Relaxed crystal structures

RhGeTe4 (C2/m), relaxed in r2SCAN+rVV10:
{"group": "C2/m", "cell": {"a": 13.031, "b": 4.027, "c": 6.912, "beta": 122.34}, "sites": [["Rh", "2a", 0, 0, 0], ["Ge", "2d", 0, 0.5, 0.5], ["Te", "4i", 0.1373, 0, 0.4536], ["Te", "4i", 0.3734, 0, 0.0258]]}

Ni11Ge2Te4 (P4mm), relaxed in r2SCAN+rVV10:
{"group": "P4mm", "cell": {"a": 3.672, "c": 18.973}, "sites": [["Ni", "1a", 0, 0, 0], ["Ni", "1a", 0, 0, 0.3057], ["Ni", "1b", 0.5, 0.5, 0.4966], ["Ni", "2c", 0.5, 0, 0.0869], ["Ni", "2c", 0.5, 0, 0.409], ["Ni", "2c", 0.5, 0, 0.5834], ["Ni", "2c", 0.5, 0, 0.9133], ["Ge", "1a", 0, 0, 0.4954], ["Ge", "1b", 0.5, 0.5, 0.0001], ["Te", "1a", 0, 0, 0.174], ["Te", "1a", 0, 0, 0.8249], ["Te", "1b", 0.5, 0.5, 0.3152], ["Te", "1b", 0.5, 0.5, 0.6719]]}

TiGeTe4 (P2/m), relaxed in r2SCAN+rVV10:
{"group": "P2/m", "cell": {"a": 7.137, "b": 3.717, "c": 6.409, "beta": 91.69}, "sites": [["Ti", "1a", 0, 0, 0], ["Ge", "1e", 0.5, 0.5, 0], ["Te", "2m", 0.3218, 0, 0.2525], ["Te", "2n", 0.8393, 0.5, 0.2571]]}
